Relaxed structures from a DFT study of the C vacancy at the Si core of the basal 30° Shockley partial in SiC (P63mc)

They can include metastable forms and reference structures, such as a clean host or a free molecule. Learned potentials proposed many of the starting structures, and made any amorphous part.

The defect in the dipole's cell (C447Si448, charge +2), relaxed in r2SCAN:
895
Lattice="19.1785 -20.1684 -0.681 18.2296 20.1684 0.7312 0 0 12.3107" pbc="T T T"
C 20.738 -0.305 0.02
Si 11.871 0.265 0.049
Si 17.151 0.314 0.036
Si 20.831 -2.193 0.143
C 15.404 -0.329 0.091
C 17.263 -17.957 0.185
Si 20.832 -17.333 0.192
C 20.884 -15.442 0.247
C 20.905 -5.348 0.25
Si 19.108 -4.727 0.235
C 19.069 -2.829 0.165
C 24.468 -2.771 0.217
Si 15.496 -2.218 0.197
C 15.548 -15.435 0.279
Si 19.112 -14.809 0.257
C 19.14 -12.913 0.289
C 24.501 -12.928 0.316
Si 15.585 -12.287 0.322
Si 20.925 -12.292 0.292
C 15.593 -10.403 0.325
C 20.933 -10.398 0.305
Si 17.369 -9.772 0.303
Si 22.713 -9.768 0.328
C 17.364 -7.878 0.288
C 22.709 -7.861 0.325
Si 15.583 -7.26 0.301
Si 20.919 -7.246 0.29
C 15.567 -5.374 0.275
Si 13.784 -4.754 0.314
Si 24.471 -4.733 0.297
C 13.748 -2.861 0.278
Si 26.285 -2.5 0.315
Si 10.252 -2.317 0.338
C 13.804 -12.904 0.36
C 10.257 -10.389 0.425
C 26.289 -10.406 0.389
Si 12.038 -9.771 0.374
C 12.035 -7.891 0.357
Si 10.254 -7.282 0.417
Si 26.289 -7.24 0.401
C 10.251 -5.412 0.422
C 26.29 -5.3 0.376
Si 28.074 -9.781 0.454
C 28.071 -7.861 0.481
Si 8.48 -4.782 0.496
Si 29.901 -4.71 0.544
C 8.488 -2.905 0.536
C 31.671 -5.353 0.596
C 29.931 -2.806 0.6
Si 4.997 -2.22 0.65
Si 8.667 0.247 0.592
C 3.218 -2.843 0.664
Si 31.752 -2.193 0.683
C 5.071 -0.326 0.748
C 31.837 -0.296 0.815
Si 3.322 0.313 0.775
Si 35.413 0.322 0.83
Si 30.098 0.358 0.868
C 3.422 2.203 0.872
Si 7.049 2.785 0.938
C 8.848 2.114 0.99
C 30.188 2.243 1.007
Si 33.736 2.847 0.952
C 7.09 4.684 0.997
Si 5.302 5.334 0.965
Si 7.112 7.853 1.043
Si 28.476 2.965 1.128
Si 10.699 5.293 1.123
Si 32.017 5.377 1.061
C 10.691 7.209 1.126
C 28.48 4.816 1.154
Si 26.709 5.434 1.238
C 26.707 7.302 1.23
Si 12.474 7.848 1.207
Si 28.488 7.911 1.169
C 12.466 9.751 1.217
Si 24.926 10.406 1.226
C 24.929 12.284 1.222
Si 12.476 12.916 1.249
C 24.998 2.249 1.306
C 12.5 4.683 1.26
C 23.184 4.756 1.322
Si 16.077 5.351 1.329
Si 21.398 5.38 1.344
C 16.054 7.246 1.285
C 21.385 7.268 1.31
Si 17.827 7.879 1.305
Si 23.151 7.907 1.284
C 17.818 9.767 1.293
C 23.149 9.781 1.265
Si 14.251 10.387 1.262
Si 19.596 10.403 1.292
C 14.254 12.29 1.282
C 19.603 12.295 1.299
Si 17.828 12.916 1.307
Si 23.158 12.913 1.269
C 17.851 14.806 1.338
C 23.174 14.794 1.3
Si 16.081 15.438 1.336
Si 21.41 15.434 1.336
C 14.345 2.189 1.425
C 19.713 2.219 1.43
Si 12.525 2.785 1.356
Si 17.917 2.841 1.429
Si 23.202 2.879 1.369
C 17.868 4.727 1.36
C 16.127 17.334 1.395
Si 17.92 17.965 1.414
C 23.375 -0.305 1.528
Si 19.814 0.327 1.538
C 17.993 19.86 1.491
C 18.072 -0.32 1.579
Si 14.456 0.299 1.604
Si 25.035 0.417 1.611
C 19.926 -17.959 1.716
Si 18.163 -17.328 1.733
C 16.403 -2.845 1.735
C 21.748 -2.82 1.706
Si 18.157 -2.209 1.691
Si 23.508 -2.193 1.729
C 12.669 -0.351 1.697
C 18.212 -15.439 1.789
Si 16.445 -14.804 1.818
Si 21.791 -14.817 1.796
C 21.817 -12.917 1.829
Si 18.251 -12.29 1.833
C 18.26 -10.401 1.841
Si 20.038 -9.769 1.841
C 14.696 -7.88 1.849
C 20.034 -7.87 1.83
Si 18.248 -7.253 1.82
C 18.231 -5.363 1.785
C 23.586 -5.335 1.833
Si 16.444 -4.738 1.796
Si 21.78 -4.722 1.786
Si 12.832 -2.233 1.81
C 16.469 -12.913 1.851
Si 12.924 -12.274 1.909
Si 23.605 -12.299 1.853
C 12.927 -10.398 1.904
C 23.61 -10.398 1.873
Si 14.703 -9.77 1.866
Si 25.394 -9.773 1.919
C 25.39 -7.853 1.929
Si 12.914 -7.264 1.884
Si 23.598 -7.245 1.87
C 12.897 -5.378 1.869
Si 11.116 -4.756 1.944
C 27.224 -2.778 1.889
Si 9.365 -9.77 1.973
C 9.363 -7.896 1.961
Si 7.59 -7.272 2.021
Si 28.975 -7.247 2.04
C 7.599 -5.398 2.045
Si 27.21 -4.729 1.951
C 11.071 -2.83 1.952
C 28.987 -5.334 2.057
Si 5.839 -4.747 2.105
Si 7.666 -2.258 2.118
Si 29.069 -2.173 2.144
Si 32.584 -4.725 2.158
C 5.876 -2.854 2.163
C 32.625 -2.825 2.22
Si 2.346 -2.207 2.214
C 7.826 -0.366 2.196
Si 34.429 -2.201 2.26
C 2.414 -0.313 2.291
Si 0.662 0.319 2.312
Si 6.024 0.287 2.277
Si 27.56 0.518 2.313
C 29.202 -0.29 2.395
C 34.5 -0.305 2.354
Si 32.743 0.332 2.383
C 6.124 2.175 2.445
Si 4.342 2.818 2.429
C 32.834 2.219 2.483
Si 31.089 2.865 2.55
C 4.393 4.712 2.487
Si 9.781 2.725 2.62
C 9.792 4.644 2.627
C 31.119 4.749 2.604
Si 8.001 5.305 2.56
C 8.009 7.219 2.587
C 27.601 2.329 2.673
Si 29.368 5.418 2.684
C 29.374 7.292 2.697
Si 9.794 7.842 2.655
C 9.789 9.751 2.683
Si 11.573 10.383 2.748
Si 25.855 2.932 2.831
C 25.823 4.791 2.791
Si 13.396 5.327 2.801
Si 24.049 5.406 2.846
C 13.377 7.229 2.762
C 24.043 7.285 2.819
Si 15.155 7.865 2.812
Si 20.492 7.89 2.847
Si 25.816 7.912 2.775
C 15.145 9.759 2.807
C 20.486 9.773 2.829
C 25.815 9.781 2.757
Si 16.926 10.395 2.829
Si 22.261 10.409 2.809
C 11.574 12.294 2.774
C 16.931 12.292 2.842
C 22.267 12.294 2.81
Si 15.154 12.914 2.83
Si 20.495 12.918 2.838
C 11.61 2.135 2.898
C 22.36 2.23 2.932
C 15.194 4.713 2.869
C 20.529 4.738 2.895
Si 18.743 5.365 2.892
C 18.722 7.257 2.851
C 15.176 14.808 2.86
C 20.515 14.804 2.869
Si 18.749 15.437 2.886
C 18.791 17.331 2.942
C 26.031 -0.279 3.036
C 17.044 2.206 2.978
Si 15.241 2.824 2.953
Si 20.571 2.854 2.956
C 15.412 -0.334 3.135
C 20.712 -0.313 3.096
Si 17.155 0.312 3.093
Si 22.442 0.346 3.075
C 19.059 -2.833 3.245
Si 20.818 -2.203 3.225
C 17.262 -17.957 3.261
Si 20.833 -17.334 3.268
C 20.885 -15.443 3.325
Si 19.112 -14.81 3.334
C 15.568 -5.375 3.349
C 20.901 -5.354 3.33
Si 19.105 -4.73 3.315
C 13.749 -2.866 3.335
C 24.449 -2.801 3.288
Si 15.497 -2.222 3.262
Si 26.224 -2.153 3.337
Si 11.796 0.255 3.298
C 15.548 -15.435 3.355
C 13.804 -12.904 3.436
C 19.139 -12.914 3.367
C 24.499 -12.925 3.393
Si 15.585 -12.287 3.398
Si 20.924 -12.292 3.369
C 15.593 -10.403 3.399
C 20.932 -10.398 3.383
Si 17.369 -9.772 3.38
Si 22.713 -9.77 3.406
C 12.035 -7.892 3.434
C 17.365 -7.878 3.364
C 22.708 -7.864 3.403
Si 15.584 -7.26 3.378
Si 20.918 -7.248 3.369
Si 13.785 -4.757 3.386
Si 24.477 -4.709 3.378
C 10.256 -10.389 3.502
C 26.288 -10.407 3.467
Si 12.037 -9.772 3.45
Si 28.073 -9.78 3.533
Si 10.254 -7.284 3.485
Si 26.287 -7.238 3.484
C 10.25 -5.414 3.492
C 26.281 -5.321 3.46
C 28.07 -7.864 3.559
Si 8.478 -4.788 3.585
Si 29.902 -4.708 3.633
C 8.476 -2.915 3.647
Si 10.232 -2.315 3.599
C 31.673 -5.352 3.674
C 3.218 -2.842 3.736
C 29.932 -2.802 3.69
Si 4.999 -2.22 3.719
Si 31.749 -2.189 3.768
C 5.08 -0.326 3.792
Si 3.326 0.312 3.833
Si 8.595 0.262 3.842
C 31.828 -0.294 3.909
Si 35.413 0.322 3.905
C 3.424 2.202 3.947
Si 30.075 0.36 3.976
Si 7.035 2.801 4.023
Si 33.735 2.847 4.028
Si 5.299 5.339 4.043
C 8.813 2.138 4.087
C 30.192 2.238 4.088
C 7.082 4.694 4.076
Si 32.017 5.376 4.138
Si 7.111 7.853 4.121
C 10.221 -0.505 4.162
Si 28.469 2.918 4.209
C 28.477 4.791 4.229
Si 10.701 5.293 4.198
C 10.692 7.209 4.202
Si 28.486 7.91 4.245
C 12.505 4.687 4.331
Si 26.71 5.421 4.314
C 26.707 7.295 4.305
Si 12.475 7.848 4.285
C 12.466 9.75 4.296
C 23.149 9.78 4.342
Si 14.251 10.387 4.34
Si 24.926 10.407 4.303
C 24.929 12.285 4.299
Si 12.476 12.917 4.328
Si 23.158 12.914 4.344
C 24.996 2.258 4.386
Si 12.539 2.794 4.428
C 17.867 4.726 4.439
C 23.181 4.757 4.399
Si 16.076 5.349 4.408
Si 21.401 5.38 4.421
C 16.053 7.245 4.363
C 21.384 7.268 4.387
Si 17.827 7.878 4.383
Si 23.152 7.905 4.361
C 17.818 9.766 4.37
Si 19.596 10.402 4.37
C 14.254 12.29 4.36
C 19.603 12.295 4.377
Si 17.828 12.916 4.385
C 17.851 14.806 4.416
C 23.174 14.795 4.373
Si 16.082 15.438 4.414
Si 21.41 15.434 4.411
Si 25.092 0.372 4.546
C 14.363 2.191 4.497
C 19.709 2.216 4.511
Si 17.915 2.838 4.509
Si 23.221 2.877 4.451
C 16.127 17.334 4.472
Si 17.92 17.965 4.491
C 23.359 -0.293 4.606
Si 19.801 0.323 4.625
C 17.993 19.86 4.568
C 18.052 -0.32 4.66
Si 14.543 0.298 4.667
C 19.927 -17.96 4.794
Si 18.163 -17.33 4.81
C 16.391 -2.842 4.815
C 21.737 -2.823 4.782
Si 18.147 -2.209 4.771
Si 23.499 -2.182 4.787
C 12.854 -0.366 4.754
C 18.211 -15.44 4.867
Si 16.444 -14.805 4.896
Si 21.788 -14.813 4.875
C 16.468 -12.912 4.929
C 21.816 -12.914 4.907
Si 18.25 -12.29 4.911
Si 23.605 -12.299 4.931
C 18.259 -10.401 4.919
Si 14.708 -9.776 4.944
Si 20.038 -9.77 4.92
C 14.708 -7.893 4.926
C 20.032 -7.871 4.909
Si 18.246 -7.253 4.899
Si 23.598 -7.241 4.948
C 12.932 -5.417 4.946
C 18.227 -5.363 4.864
C 23.584 -5.341 4.909
Si 16.438 -4.737 4.875
Si 21.783 -4.722 4.864
C 27.196 -2.741 4.919
Si 12.878 -2.26 4.884
Si 12.923 -12.273 4.985
C 12.928 -10.397 4.982
C 23.609 -10.399 4.952
Si 25.393 -9.772 4.998
C 9.366 -7.889 5.04
C 25.388 -7.856 5.009
Si 12.932 -7.284 4.961
Si 11.156 -4.836 5.019
Si 27.194 -4.675 5.003
C 11.172 -3.007 5.022
Si 9.367 -9.766 5.051
Si 7.589 -7.273 5.1
Si 28.97 -7.236 5.116
C 7.591 -5.403 5.125
C 28.975 -5.326 5.133
Si 5.829 -4.753 5.183
Si 32.586 -4.726 5.235
C 5.843 -2.868 5.242
Si 7.603 -2.25 5.199
Si 29.025 -2.151 5.224
C 32.631 -2.828 5.297
Si 2.353 -2.207 5.291
Si 34.432 -2.201 5.337
C 7.615 -0.357 5.296
C 2.431 -0.312 5.367
C 34.512 -0.306 5.428
Si 0.669 0.318 5.389
Si 5.928 0.303 5.368
C 29.15 -0.263 5.492
Si 32.762 0.332 5.454
C 6.099 2.188 5.525
Si 4.331 2.83 5.509
C 32.839 2.22 5.56
Si 31.093 2.866 5.625
C 4.386 4.72 5.566
Si 8.003 5.306 5.637
Si 9.8 2.738 5.688
C 9.798 4.651 5.704
C 31.121 4.75 5.68
C 8.009 7.219 5.665
Si 9.795 7.842 5.733
C 27.586 2.372 5.762
Si 29.369 5.42 5.751
C 13.376 7.227 5.841
C 29.374 7.294 5.77
Si 25.816 7.913 5.85
C 9.789 9.751 5.761
C 25.816 9.783 5.833
Si 11.572 10.386 5.825
C 10.247 -0.514 5.901
Si 25.839 2.94 5.894
C 25.82 4.802 5.871
Si 13.394 5.324 5.882
Si 24.049 5.411 5.921
C 18.722 7.257 5.928
C 24.041 7.289 5.897
Si 15.154 7.864 5.89
Si 20.492 7.89 5.924
C 15.144 9.758 5.885
C 20.486 9.774 5.907
Si 16.926 10.395 5.907
Si 22.262 10.409 5.886
C 11.571 12.297 5.851
C 16.932 12.292 5.919
C 22.268 12.295 5.888
Si 15.155 12.914 5.908
Si 20.496 12.919 5.916
C 15.178 14.807 5.938
C 20.517 14.805 5.946
C 11.641 2.154 5.958
C 22.363 2.232 6.01
Si 15.238 2.823 6.034
Si 20.578 2.854 6.034
C 15.192 4.712 5.95
C 20.53 4.738 5.972
Si 18.744 5.365 5.969
Si 18.75 15.438 5.964
C 18.794 17.333 6.02
C 25.95 -0.291 6.061
Si 22.452 0.341 6.133
Si 27.591 0.558 6.129
C 17.042 2.206 6.061
C 15.406 -0.33 6.248
C 20.714 -0.311 6.179
Si 11.872 0.265 6.205
Si 17.154 0.313 6.194
C 17.261 -17.958 6.34
Si 20.831 -17.333 6.348
C 19.058 -2.833 6.322
Si 20.817 -2.201 6.301
C 15.546 -15.436 6.434
C 20.884 -15.442 6.403
Si 19.111 -14.81 6.412
C 19.139 -12.914 6.445
Si 20.924 -12.292 6.448
C 17.365 -7.878 6.444
Si 20.918 -7.247 6.447
C 15.567 -5.374 6.431
C 20.901 -5.353 6.408
Si 19.106 -4.73 6.392
Si 24.475 -4.704 6.447
C 13.749 -2.861 6.434
C 24.435 -2.803 6.357
Si 15.497 -2.218 6.354
Si 26.207 -2.144 6.374
C 13.802 -12.905 6.515
C 24.501 -12.928 6.471
Si 15.584 -12.287 6.477
C 15.592 -10.403 6.48
C 20.932 -10.398 6.461
C 26.289 -10.407 6.545
Si 12.038 -9.772 6.529
Si 17.369 -9.772 6.459
Si 22.713 -9.768 6.484
C 12.035 -7.891 6.512
C 22.708 -7.863 6.482
Si 15.584 -7.26 6.457
C 26.282 -5.304 6.528
Si 13.785 -4.755 6.469
Si 10.252 -2.317 6.494
C 10.258 -10.389 6.58
Si 28.073 -9.777 6.609
C 28.068 -7.859 6.636
Si 10.254 -7.282 6.572
Si 26.288 -7.223 6.556
C 10.252 -5.412 6.577
Si 8.48 -4.782 6.651
Si 29.9 -4.704 6.7
C 8.488 -2.905 6.691
Si 8.667 0.247 6.748
C 31.673 -5.351 6.751
C 3.217 -2.843 6.819
C 29.936 -2.804 6.755
Si 4.997 -2.22 6.805
Si 31.754 -2.193 6.839
C 5.07 -0.326 6.903
Si 3.321 0.313 6.93
C 31.874 -0.298 6.977
Si 30.146 0.347 7.043
Si 35.412 0.322 6.985
C 3.421 2.203 7.027
C 8.848 2.114 7.146
Si 7.049 2.785 7.094
Si 33.734 2.845 7.107
Si 5.302 5.335 7.12
C 30.197 2.242 7.165
C 7.09 4.684 7.152
Si 32.014 5.375 7.216
Si 7.112 7.853 7.199
Si 28.483 2.98 7.28
C 28.487 4.829 7.308
Si 10.699 5.293 7.279
C 10.691 7.209 7.281
Si 28.488 7.909 7.322
C 12.5 4.682 7.416
Si 26.712 5.436 7.385
C 16.054 7.246 7.44
C 26.708 7.306 7.381
Si 12.474 7.849 7.363
Si 23.151 7.906 7.438
C 12.466 9.752 7.373
C 17.818 9.767 7.448
C 23.149 9.781 7.42
Si 14.25 10.388 7.418
Si 19.596 10.403 7.447
Si 24.926 10.406 7.381
C 14.254 12.29 7.437
C 24.929 12.284 7.377
Si 12.476 12.918 7.404
Si 23.158 12.913 7.424
C 25.001 2.259 7.464
Si 12.526 2.785 7.511
Si 23.224 2.878 7.526
C 17.868 4.727 7.516
C 23.183 4.759 7.476
Si 16.077 5.35 7.485
Si 21.402 5.381 7.498
C 21.384 7.269 7.465
Si 17.828 7.879 7.46
C 19.603 12.295 7.454
Si 17.828 12.917 7.463
C 17.851 14.806 7.493
C 23.174 14.794 7.455
Si 16.081 15.439 7.492
Si 21.409 15.434 7.491
Si 25.076 0.367 7.593
C 14.345 2.189 7.581
C 19.714 2.218 7.588
Si 17.919 2.84 7.586
C 16.126 17.335 7.551
Si 17.92 17.965 7.569
C 17.992 19.86 7.646
C 18.077 -0.32 7.743
C 23.358 -0.294 7.699
Si 19.821 0.326 7.706
Si 14.457 0.299 7.76
C 19.925 -17.959 7.872
Si 18.162 -17.329 7.889
C 18.211 -15.44 7.945
C 18.232 -5.362 7.943
Si 21.784 -4.719 7.94
C 16.404 -2.844 7.894
C 21.739 -2.821 7.862
Si 18.158 -2.209 7.851
Si 23.501 -2.182 7.855
C 12.67 -0.351 7.853
Si 16.444 -14.805 7.973
Si 21.791 -14.817 7.951
C 16.469 -12.913 8.007
C 21.818 -12.916 7.984
Si 18.251 -12.29 7.989
Si 23.606 -12.298 8.008
C 18.26 -10.401 7.997
C 23.61 -10.397 8.029
Si 14.703 -9.77 8.022
Si 20.038 -9.769 7.998
C 14.697 -7.88 8.004
C 20.034 -7.87 7.988
Si 12.915 -7.264 8.039
Si 18.249 -7.252 7.977
Si 23.599 -7.237 8.025
C 12.898 -5.378 8.024
C 23.586 -5.335 7.988
Si 16.444 -4.738 7.953
C 27.208 -2.722 7.992
Si 12.832 -2.233 7.965
Si 12.923 -12.273 8.065
C 12.927 -10.398 8.06
Si 9.366 -9.77 8.128
Si 25.394 -9.769 8.074
C 9.363 -7.896 8.117
C 25.39 -7.85 8.084
Si 11.116 -4.756 8.1
Si 27.198 -4.661 8.066
C 11.071 -2.83 8.107
Si 7.59 -7.272 8.176
Si 28.97 -7.233 8.19
C 7.599 -5.398 8.2
C 28.977 -5.321 8.208
Si 5.839 -4.747 8.26
Si 32.583 -4.725 8.313
C 5.876 -2.854 8.318
Si 7.666 -2.258 8.273
Si 29.055 -2.16 8.293
C 32.625 -2.825 8.379
Si 2.346 -2.207 8.369
Si 34.43 -2.201 8.418
C 7.826 -0.366 8.351
C 2.413 -0.313 8.447
Si 6.023 0.287 8.432
C 34.509 -0.306 8.515
Si 0.661 0.319 8.467
Si 32.754 0.33 8.547
Si 27.651 0.56 8.48
C 29.275 -0.294 8.584
C 6.123 2.175 8.6
C 32.836 2.218 8.643
Si 4.342 2.818 8.584
C 4.393 4.713 8.643
Si 31.089 2.863 8.709
Si 8.001 5.305 8.716
C 8.009 7.219 8.742
C 27.618 2.374 8.845
Si 9.781 2.725 8.776
C 9.792 4.644 8.782
C 31.119 4.748 8.763
Si 29.368 5.419 8.843
Si 9.794 7.843 8.81
C 9.788 9.752 8.837
C 25.829 4.812 8.942
C 13.377 7.23 8.917
C 29.373 7.294 8.856
Si 25.817 7.914 8.928
C 25.816 9.782 8.912
Si 11.572 10.387 8.902
C 11.571 12.298 8.928
Si 25.862 2.955 8.952
C 15.194 4.713 9.025
Si 13.396 5.327 8.956
Si 18.744 5.365 9.047
Si 24.052 5.414 8.995
C 18.722 7.257 9.006
C 24.042 7.291 8.974
Si 15.155 7.865 8.967
Si 20.491 7.892 9.001
C 15.145 9.759 8.963
C 20.486 9.775 8.984
Si 16.926 10.395 8.984
Si 22.261 10.409 8.964
C 16.932 12.292 8.997
C 22.267 12.294 8.965
Si 15.154 12.914 8.985
Si 20.495 12.919 8.994
C 15.176 14.808 9.016
C 20.515 14.804 9.024
Si 18.749 15.438 9.041
C 26.083 -0.241 9.142
C 11.61 2.135 9.053
C 17.044 2.207 9.134
C 22.366 2.238 9.088
Si 15.241 2.824 9.108
Si 20.577 2.855 9.111
C 20.53 4.74 9.05
C 18.791 17.331 9.098
Si 22.485 0.353 9.221
C 15.413 -0.333 9.292
C 20.74 -0.306 9.275
Si 17.157 0.313 9.252
C 17.263 -17.957 9.418
Si 20.833 -17.334 9.423
C 19.068 -2.829 9.405
C 24.459 -2.785 9.43
Si 15.497 -2.221 9.419
Si 20.831 -2.195 9.382
Si 26.228 -2.111 9.44
C 15.548 -15.435 9.512
C 20.885 -15.442 9.48
Si 19.112 -14.81 9.489
C 19.14 -12.913 9.522
C 24.499 -12.925 9.549
Si 20.925 -12.292 9.525
C 20.933 -10.397 9.539
Si 17.369 -9.772 9.536
C 17.365 -7.878 9.52
Si 15.584 -7.26 9.534
Si 20.919 -7.244 9.526
C 15.568 -5.374 9.505
C 20.905 -5.348 9.489
Si 13.786 -4.756 9.542
Si 19.109 -4.727 9.471
Si 24.483 -4.693 9.518
C 13.75 -2.866 9.491
Si 11.795 0.255 9.453
C 13.804 -12.904 9.593
Si 15.585 -12.287 9.553
C 15.593 -10.403 9.555
C 26.289 -10.406 9.622
Si 12.038 -9.771 9.606
Si 22.714 -9.768 9.562
C 12.035 -7.891 9.589
C 22.709 -7.86 9.56
Si 10.254 -7.283 9.64
Si 26.289 -7.227 9.629
C 10.25 -5.414 9.648
C 26.286 -5.3 9.599
C 10.257 -10.387 9.659
Si 28.073 -9.778 9.686
C 28.069 -7.859 9.712
Si 8.477 -4.788 9.74
C 31.671 -5.352 9.829
Si 29.9 -4.706 9.776
C 8.476 -2.915 9.802
C 29.927 -2.806 9.846
Si 10.231 -2.315 9.754
C 3.218 -2.842 9.891
Si 4.999 -2.22 9.874
Si 31.747 -2.189 9.925
C 5.079 -0.326 9.947
Si 3.325 0.312 9.988
Si 8.594 0.262 9.997
C 31.839 -0.295 10.082
Si 35.416 0.322 10.065
Si 30.084 0.356 10.137
C 3.424 2.202 10.102
C 8.813 2.138 10.242
Si 7.035 2.801 10.178
Si 33.737 2.847 10.185
C 7.082 4.694 10.231
Si 5.299 5.34 10.198
C 10.221 -0.505 10.317
C 30.194 2.238 10.255
Si 32.017 5.377 10.294
Si 7.112 7.854 10.276
Si 28.47 2.925 10.371
C 28.477 4.796 10.399
Si 10.701 5.293 10.353
C 10.692 7.21 10.357
Si 12.474 7.849 10.44
Si 28.487 7.913 10.403
C 25 2.328 10.518
C 12.505 4.687 10.487
Si 26.711 5.43 10.467
C 16.053 7.245 10.518
C 21.383 7.273 10.542
C 26.708 7.301 10.462
Si 17.827 7.879 10.538
Si 23.151 7.908 10.515
C 12.466 9.752 10.45
C 17.818 9.767 10.526
C 23.149 9.783 10.497
Si 14.25 10.388 10.495
Si 19.596 10.403 10.525
Si 24.926 10.407 10.458
C 14.253 12.29 10.515
C 19.603 12.295 10.532
C 24.93 12.286 10.454
Si 12.475 12.918 10.48
Si 17.828 12.916 10.541
Si 23.159 12.914 10.5
C 23.174 14.795 10.528
Si 25.206 0.488 10.619
Si 12.538 2.795 10.583
Si 23.215 2.898 10.596
C 17.867 4.727 10.594
C 23.179 4.771 10.553
Si 16.076 5.349 10.563
Si 21.398 5.387 10.575
C 17.851 14.806 10.571
Si 16.082 15.438 10.57
Si 21.41 15.434 10.566
C 16.127 17.334 10.629
Si 17.92 17.965 10.647
C 14.362 2.191 10.652
C 19.71 2.218 10.665
Si 17.915 2.839 10.664
C 17.994 19.859 10.726
C 18.058 -0.317 10.819
C 23.475 -0.267 10.801
Si 14.541 0.298 10.822
Si 19.809 0.326 10.781
C 19.929 -17.96 10.949
C 21.771 -2.804 10.943
Si 18.152 -2.206 10.927
Si 23.542 -2.158 10.926
C 12.852 -0.366 10.909
Si 18.165 -17.329 10.967
C 18.212 -15.44 11.022
Si 21.788 -14.813 11.03
C 18.228 -5.361 11.02
Si 16.439 -4.736 11.03
Si 21.79 -4.71 11.018
C 16.394 -2.84 10.971
Si 12.877 -2.26 11.039
Si 16.445 -14.804 11.051
C 16.469 -12.912 11.085
C 21.816 -12.914 11.062
Si 12.924 -12.272 11.142
Si 18.251 -12.29 11.066
Si 23.605 -12.299 11.086
C 12.928 -10.396 11.138
C 18.26 -10.401 11.074
C 23.611 -10.397 11.107
Si 14.708 -9.776 11.099
Si 20.038 -9.769 11.075
C 14.707 -7.893 11.082
C 20.032 -7.87 11.064
Si 12.931 -7.284 11.117
Si 18.246 -7.252 11.054
Si 23.6 -7.239 11.101
C 12.931 -5.417 11.101
C 23.593 -5.327 11.062
Si 27.202 -4.706 11.136
C 27.197 -2.706 11.08
Si 9.366 -9.765 11.206
Si 25.394 -9.77 11.151
C 9.366 -7.888 11.195
C 25.391 -7.849 11.16
Si 11.156 -4.835 11.174
C 11.171 -3.007 11.177
Si 7.589 -7.273 11.256
Si 28.97 -7.242 11.268
C 7.591 -5.402 11.28
C 28.977 -5.325 11.286
Si 5.829 -4.753 11.338
Si 32.585 -4.727 11.389
C 5.843 -2.868 11.398
Si 2.353 -2.207 11.447
Si 7.603 -2.25 11.354
Si 29.036 -2.15 11.375
C 32.629 -2.829 11.454
Si 34.432 -2.201 11.494
C 7.614 -0.357 11.451
C 2.433 -0.312 11.523
Si 0.67 0.318 11.545
Si 5.927 0.303 11.523
C 29.074 -0.262 11.636
C 34.512 -0.306 11.59
Si 32.762 0.333 11.615
C 6.099 2.188 11.68
C 32.84 2.22 11.719
Si 4.331 2.83 11.664
C 4.386 4.72 11.721
Si 9.8 2.738 11.843
Si 31.094 2.868 11.782
C 31.122 4.751 11.838
Si 8.003 5.306 11.792
C 8.009 7.22 11.82
C 27.562 2.353 11.933
C 9.798 4.651 11.859
Si 29.37 5.422 11.913
C 29.374 7.295 11.93
Si 9.795 7.842 11.888
C 9.789 9.752 11.915
Si 25.834 2.969 12.039
C 25.816 4.816 12.033
Si 13.394 5.324 12.037
C 13.376 7.227 11.996
Si 15.154 7.864 12.045
Si 25.817 7.914 12.007
C 15.144 9.758 12.04
C 25.816 9.784 11.99
Si 11.572 10.385 11.98
Si 22.262 10.409 12.042
C 11.571 12.298 12.006
C 22.268 12.296 12.043
C 10.246 -0.514 12.056
C 11.64 2.154 12.113
C 15.192 4.713 12.105
C 20.53 4.74 12.127
Si 18.743 5.366 12.124
Si 24.044 5.419 12.076
C 18.722 7.258 12.084
C 24.04 7.294 12.053
Si 20.492 7.892 12.079
C 20.486 9.774 12.063
Si 16.926 10.395 12.062
C 16.931 12.292 12.075
Si 15.155 12.913 12.063
Si 20.496 12.919 12.071
C 15.177 14.807 12.093
C 20.517 14.805 12.102
Si 18.75 15.438 12.119
Si 27.386 0.501 12.151
C 17.041 2.207 12.216
C 22.367 2.239 12.158
Si 15.237 2.823 12.189
Si 20.574 2.857 12.186
C 18.795 17.333 12.176
Si 22.478 0.355 12.277
